Relaxed structures from a DFT study of these cases:
- the sublimation Mn2(CO)10(s) → Mn2(CO)10(g); molecular crystal, 2 formula units per primitive cell
- the sublimation 1/2 Mn2(CO)10(s) → MnC5O5(g); molecular crystal, 2 formula units per primitive cell
- gaseous Mn2(CO)10 in the saturated vapor over solid Mn2(CO)10; molecular crystal, 2 formula units per primitive cell
- gaseous MnC5O5 in the saturated vapor over solid Mn2(CO)10; molecular crystal, 2 formula units per primitive cell
- gaseous MnC5O5, the monomer of Mn2(CO)10; 2 formula units per primitive cell

They can include metastable forms, forms that only their symmetry keeps from distorting, and reference structures, such as a clean host or a free molecule. Many lattices were held, and may come from another functional.

The crystal (Mn2(CO)10), relaxed in rev-vdW-DF2 with the lattice free:
{"group": "C2/c", "cell": {"a": 17.326, "b": 6.834, "c": 14.166, "beta": 127.29}, "sites": [["C", "8f", 0.0262, 0.1283, 0.6291], ["C", "8f", 0.0588, 0.2356, 0.2077], ["C", "8f", 0.1259, 0.2491, 0.8493], ["C", "8f", 0.1423, 0.0981, 0.4201], ["C", "8f", 0.2061, 0.0004, 0.2908], ["Mn", "8f", 0.0954, 0.01, 0.7755], ["O", "8f", 0.0157, 0.2028, 0.9631], ["O", "8f", 0.038, 0.3916, 0.1681], ["O", "8f", 0.1507, 0.3948, 0.902], ["O", "8f", 0.1717, 0.1603, 0.5125], ["O", "8f", 0.2239, 0.4927, 0.7027]]}

A free molecule (5 C, 1 Mn and 5 O atoms, net moment 1 μB), relaxed in rev-vdW-DF2:
11
pbc="F F F"
O -0.873 2.137 1.973
O 0.865 2.229 -1.873
O 1.86 -1.858 -1.521
O 0.122 -1.95 2.325
O -2.393 -0.677 -1.097
C -0.445 1.338 1.253
C 0.622 1.394 -1.108
C 1.232 -1.115 -0.892
C 0.166 -1.171 1.469
C -1.37 -0.388 -0.628
Mn 0.214 0.061 0.098
